Relaxed structures: Fm-3m MgS(100) on Fd-3m ZnAl2S4(100)

4 cells of MgS(100) on 1 of ZnAl2S4(100), with [01-1] along [011]; the film is strained by −3.6% and −3.6% in the plane and +2.5% along its normal. The learned potential PET-MAD placed the film on the substrate, for up to three pairs of terminations. DFT then relaxed up to 6 Å on each side of the interface, with the rest of the substrate held and the rest of the film rigid, and the same atoms of each slab alone.

The interface (16 Al, 28 Mg, 60 S and 8 Zn atoms), relaxed in r2SCAN+rVV10:
112
Lattice="7.0583 0 0 0 7.0583 0 0 0 53.76" pbc="T T F"
S 6.508 1.681 7.255
S 4.134 5.443 7.695
Al 5.408 0.062 8.132
Zn 6.99 2.797 9.11
S 1.976 0.064 9.949
Al 3.59 5.366 9.954
S 1.865 3.522 10.198
S 5.11 3.474 10.343
S 5.212 0.098 10.383
Al 3.441 1.74 10.545
Zn 0.277 0.055 11.486
S 3.499 5.2 12.56
Al 1.733 3.616 12.717
Al 5.269 3.596 12.722
S 0.013 1.943 12.823
S 3.484 1.966 12.8
S 7.054 5.215 12.806
Zn 3.529 0 13.978
S 1.635 3.529 15.134
S 5.423 3.529 15.134
Al 0 1.765 15.225
Al 0 5.294 15.225
S 1.635 0 15.317
S 5.423 0 15.317
Zn 3.529 3.529 16.473
S 0 1.635 17.629
S 0 5.423 17.629
Al 1.765 0 17.721
Al 5.294 0 17.721
S 3.529 1.635 17.813
S 3.529 5.423 17.813
Zn 0 3.529 18.969
S 1.894 0 20.125
S 5.164 0 20.125
Al 3.529 1.765 20.216
Al 3.529 5.294 20.216
S 1.894 3.529 20.308
S 5.164 3.529 20.308
Zn 0 0 21.464
S 3.537 1.924 22.636
S 7.045 1.946 22.661
Al 1.764 3.58 22.712
Al 5.278 3.596 22.726
S 3.527 5.208 22.656
S 7.054 5.198 22.863
Zn 3.658 0.044 24.023
Al 7.011 1.681 24.915
S 1.577 3.489 25.095
S 5.45 3.511 25.195
S 1.654 0.08 25.33
S 5.475 0.056 25.432
Al 0.008 5.389 25.382
Zn 3.485 2.852 26.16
S 0.418 5.335 27.693
Al 1.793 7.04 27.816
S 3.355 1.525 27.91
S 1.738 7.008 30.233
Mg 7.007 5.212 30.284
Mg 3.537 1.76 30.448
S 5.28 3.491 30.503
S 5.284 7.005 30.537
S 1.739 3.491 30.578
Mg 7.016 1.744 30.729
Mg 3.532 5.225 30.732
Mg 1.743 3.492 33.141
Mg 5.287 3.495 33.147
Mg 5.287 7.007 33.127
S 3.504 1.707 33.185
S 7.054 1.708 33.238
S 3.503 5.264 33.239
S 7.057 5.266 33.215
Mg 1.746 7.011 33.351
Mg 3.515 1.722 35.879
Mg 7.044 1.722 35.879
S 1.75 3.487 35.879
S 5.28 3.487 35.879
Mg 3.515 5.251 35.879
Mg 7.044 5.251 35.879
S 1.75 7.016 35.879
S 5.28 7.016 35.879
S 3.515 1.722 38.533
S 7.044 1.722 38.533
Mg 1.75 3.487 38.533
Mg 5.28 3.487 38.533
S 3.515 5.251 38.533
S 7.044 5.251 38.533
Mg 1.75 7.016 38.533
Mg 5.28 7.016 38.533
Mg 3.515 1.722 41.188
Mg 7.044 1.722 41.188
S 1.75 3.487 41.188
S 5.28 3.487 41.188
Mg 3.515 5.251 41.188
Mg 7.044 5.251 41.188
S 1.75 7.016 41.188
S 5.28 7.016 41.188
S 3.514 1.72 43.808
S 7.043 1.72 43.808
S 3.514 5.249 43.808
S 7.043 5.249 43.808
Mg 1.749 3.485 43.904
Mg 5.278 3.485 43.904
Mg 1.749 7.014 43.904
Mg 5.278 7.014 43.904
Mg 3.513 1.719 46.357
Mg 7.043 1.719 46.357
Mg 3.513 5.248 46.357
Mg 7.043 5.248 46.357
S 1.75 3.482 46.564
S 5.28 3.482 46.564
S 1.75 7.011 46.564
S 5.28 7.011 46.564

The strained slab of Fm-3m MgS(100) alone (28 Mg and 28 S atoms), relaxed in r2SCAN+rVV10:
56
Lattice="7.0583 0 0 0 7.0583 0 0 0 30.24" pbc="T T F"
S 1.755 3.488 7.074
S 5.284 3.488 7.074
S 1.755 7.018 7.074
S 5.284 7.017 7.074
Mg 3.519 1.724 7.283
Mg 7.049 1.724 7.283
Mg 3.519 5.253 7.283
Mg 7.049 5.253 7.283
S 3.52 1.724 9.829
S 7.049 1.724 9.829
Mg 1.755 3.489 9.757
Mg 5.285 3.489 9.757
S 3.52 5.253 9.829
S 7.049 5.253 9.829
Mg 1.755 7.018 9.757
Mg 5.285 7.018 9.757
Mg 3.521 1.725 12.466
Mg 7.05 1.725 12.466
S 1.756 3.49 12.466
S 5.285 3.49 12.466
Mg 3.521 5.254 12.466
Mg 7.05 5.254 12.466
S 1.756 7.019 12.466
S 5.285 7.019 12.466
S 3.521 1.725 15.121
S 7.05 1.725 15.121
Mg 1.756 3.49 15.121
Mg 5.285 3.49 15.121
S 3.521 5.254 15.121
S 7.05 5.254 15.121
Mg 1.756 7.019 15.121
Mg 5.285 7.019 15.121
Mg 3.521 1.725 17.776
Mg 7.05 1.725 17.776
S 1.756 3.49 17.776
S 5.285 3.49 17.776
Mg 3.521 5.254 17.776
Mg 7.05 5.254 17.776
S 1.756 7.019 17.776
S 5.285 7.019 17.776
S 3.519 1.723 20.395
S 7.049 1.723 20.395
S 3.519 5.252 20.395
S 7.049 5.252 20.395
Mg 1.754 3.488 20.492
Mg 5.283 3.488 20.492
Mg 1.754 7.017 20.492
Mg 5.283 7.017 20.492
Mg 3.519 1.722 22.944
Mg 7.048 1.722 22.944
Mg 3.519 5.252 22.944
Mg 7.048 5.252 22.944
S 1.756 3.485 23.151
S 5.285 3.485 23.151
S 1.756 7.014 23.151
S 5.285 7.014 23.151
